Relaxed structures: Pbam Bi2Al4O9(100) on P4mm BaTiO3(110)

1 cell of Bi2Al4O9(100) on 2 of BaTiO3(110), with [001] along [1-10]; the film is strained by −0.3% and −0.9% in the plane and +0.5% along its normal. The learned potential PET-MAD placed the film on the substrate, for up to three pairs of terminations. DFT then relaxed up to 6 Å on each side of the interface, with the rest of the substrate held and the rest of the film rigid, and the same atoms of each slab alone.

The interface (20 Al, 14 Ba, 10 Bi, 87 O and 14 Ti atoms), relaxed in r2SCAN+rVV10:
145
Lattice="0 5.6231 0 -8.0758 0 0 0 0 56" pbc="T T F"
O -6.103 1.396 7.598
O -2.065 1.396 7.598
Ba -4.04 5.618 8.619
Ba -0.002 5.618 8.619
O -4.111 2.929 8.781
O -0.073 2.929 8.781
Ti -6.017 2.592 8.862
Ti -1.979 2.592 8.862
O -6.12 4.353 10.105
O -2.082 4.353 10.105
O -6.091 1.456 10.269
O -2.053 1.456 10.269
Ba -8.06 2.79 11.618
Ba -4.022 2.79 11.618
Ti -5.972 5.542 11.575
Ti -1.935 5.542 11.575
O -4.129 5.612 11.573
O -0.091 5.612 11.573
O -6.101 1.406 13.001
O -2.063 1.406 13.001
O -6.101 4.217 13.001
O -2.063 4.217 13.001
Ba -8.063 0 14.406
Ba -4.025 0 14.406
Ti -5.989 2.812 14.406
O -4.123 2.812 14.406
Ti -1.951 2.812 14.406
O -0.085 2.812 14.406
O -6.101 1.406 15.812
O -2.063 1.406 15.812
O -6.101 4.217 15.812
O -2.063 4.217 15.812
Ti -5.989 0 17.218
O -4.123 0 17.218
Ti -1.951 0 17.218
O -0.085 0 17.218
Ba -8.063 2.812 17.218
Ba -4.025 2.812 17.218
O -6.101 1.406 18.624
O -2.063 1.406 18.624
O -6.101 4.217 18.624
O -2.063 4.217 18.624
Ba -8.063 0 20.029
Ba -4.025 0 20.029
Ti -5.989 2.812 20.029
O -4.123 2.812 20.029
Ti -1.951 2.812 20.029
O -0.085 2.812 20.029
O -2.071 1.432 21.401
O -6.112 1.475 21.444
O -2.066 4.233 21.467
O -6.102 4.256 21.457
O -0.077 0.028 22.764
Ba -8.026 2.814 22.802
Ba -4.046 2.836 22.808
Ti -1.881 5.586 22.848
O -4.179 0.035 22.878
Ti -6.031 5.556 22.882
O -2.042 1.509 24.111
O -6.11 1.454 24.333
O -6.186 4.307 24.286
O -2.069 4.353 24.315
Ti -1.801 2.732 25.414
O -4.246 3.061 25.533
Ba -4.073 0.198 25.619
Ti -6.072 2.753 25.578
O -0.012 2.897 25.755
O -2.262 1.728 26.828
O -5.907 1.902 27.331
Ba -0.115 0.483 27.648
Bi -3.326 3.678 27.984
O -4.718 5.265 28.424
Al -5.26 1.228 28.925
O -1.721 3.85 29.344
O -3.987 2.38 29.442
O -1.554 0.945 29.473
O -6.467 1.105 30.171
Al -2.17 2.301 30.474
Al -1.968 5.233 30.576
O -2.991 0.893 31.47
Al -7.542 1.017 31.546
O -0.621 2.355 31.543
O -2.789 3.792 31.524
O -0.464 5.174 31.549
Bi -4.944 3.814 31.731
Al -3.512 0.967 33.141
Bi -0.871 3.76 33.085
O -6.874 0.986 33.188
O -6.798 3.778 33.213
O -4.569 2.397 33.289
O -4.566 5.174 33.349
O -2.197 0.975 34.295
Al -6.238 2.331 34.297
Al -6.231 5.249 34.293
O -7.909 2.396 35.271
O -7.896 5.198 35.276
O -5.526 0.975 35.358
O -5.674 3.783 35.397
Al -0.896 0.984 35.451
Bi -3.524 3.806 35.585
Bi -7.563 3.802 36.874
Al -4.933 0.987 37.008
O -1.488 0.975 37.102
O -1.636 3.783 37.062
O -3.868 2.398 37.185
O -3.859 5.2 37.184
O -6.235 0.984 38.163
Al -2.201 2.331 38.163
Al -2.193 5.249 38.167
O -0.536 2.383 39.145
O -0.525 5.185 39.144
O -2.906 0.982 39.225
Al -7.537 0.975 39.32
O -2.758 3.797 39.268
Bi -4.906 3.779 39.452
Bi -0.868 3.778 40.745
Al -3.499 0.974 40.876
O -6.796 3.796 40.929
O -6.942 0.982 40.971
O -4.572 2.383 41.052
O -4.563 5.184 41.054
O -2.197 0.975 42.032
Al -6.238 2.331 42.034
Al -6.231 5.249 42.03
O -7.927 2.4 43.007
O -7.923 5.181 43.008
O -5.523 0.977 43.051
O -5.687 3.789 43.134
Al -0.889 0.978 43.191
Bi -3.533 3.789 43.318
Bi -7.576 3.793 44.615
Al -4.997 0.975 44.721
O -3.899 2.358 44.853
O -1.715 3.788 44.933
O -3.89 5.221 44.851
O -1.252 0.978 44.968
O -6.454 0.96 45.64
Al -2.478 2.368 45.999
Al -2.471 5.21 46.003
Al -8.017 0.975 46.294
O -2.849 0.978 46.975
O -0.39 2.435 47.08
O -0.411 5.143 47.078
O -2.805 3.786 47.168
Bi -1.155 3.782 48.398

The strained slab of Pbam Bi2Al4O9(100) alone (20 Al, 10 Bi and 45 O atoms), relaxed in r2SCAN+rVV10:
75
Lattice="0 5.6231 0 -8.0758 0 0 0 0 33.6" pbc="T T F"
Bi -3.305 3.867 6.568
O -4.315 5.198 7.697
O -1.633 3.876 7.775
O -1.587 0.991 7.97
O -3.86 2.48 7.985
Al -4.474 0.996 8.645
Al -1.998 2.411 8.903
Al -1.848 5.25 9.002
O -6.007 1.211 9.352
O -3.167 0.905 9.977
O -2.682 3.832 10.03
O -0.569 2.357 10.095
O -0.428 5.227 10.098
Al -7.471 1.039 10.248
Bi -4.905 3.774 10.346
Bi -0.866 3.792 11.632
Al -3.517 0.953 11.767
O -6.786 3.769 11.815
O -6.951 0.972 11.915
O -4.541 2.389 11.941
O -4.558 5.163 11.973
O -2.203 0.964 12.929
Al -6.244 2.319 12.931
Al -6.236 5.237 12.927
O -7.914 2.385 13.905
O -7.902 5.187 13.91
O -5.532 0.964 13.992
O -5.679 3.772 14.031
Al -0.901 0.973 14.085
Bi -3.53 3.795 14.219
Bi -7.569 3.79 15.508
Al -4.938 0.976 15.643
O -1.494 0.964 15.736
O -1.642 3.772 15.697
O -3.874 2.387 15.819
O -3.865 5.189 15.818
O -6.241 0.972 16.798
Al -2.207 2.32 16.797
Al -2.199 5.238 16.801
O -0.541 2.372 17.779
O -0.531 5.174 17.778
O -2.912 0.971 17.86
O -2.764 3.786 17.902
Al -7.542 0.964 17.954
Bi -4.912 3.768 18.086
Bi -0.874 3.767 19.379
Al -3.505 0.962 19.51
O -6.948 0.971 19.605
O -6.802 3.785 19.563
O -4.578 2.372 19.686
O -4.569 5.173 19.688
O -2.203 0.964 20.666
Al -6.244 2.319 20.668
Al -6.236 5.237 20.664
O -7.933 2.389 21.641
O -7.929 5.17 21.642
O -5.529 0.966 21.685
Al -0.894 0.966 21.826
O -5.693 3.778 21.768
Bi -3.538 3.778 21.952
Bi -7.582 3.782 23.249
Al -5.003 0.963 23.356
O -3.905 2.347 23.488
O -3.896 5.21 23.486
O -1.258 0.967 23.602
O -1.72 3.776 23.567
O -6.459 0.949 24.274
Al -2.484 2.356 24.633
Al -2.477 5.199 24.637
Al -8.023 0.964 24.928
O -2.855 0.967 25.609
O -0.395 2.424 25.714
O -0.417 5.132 25.712
O -2.811 3.775 25.802
Bi -1.16 3.771 27.032
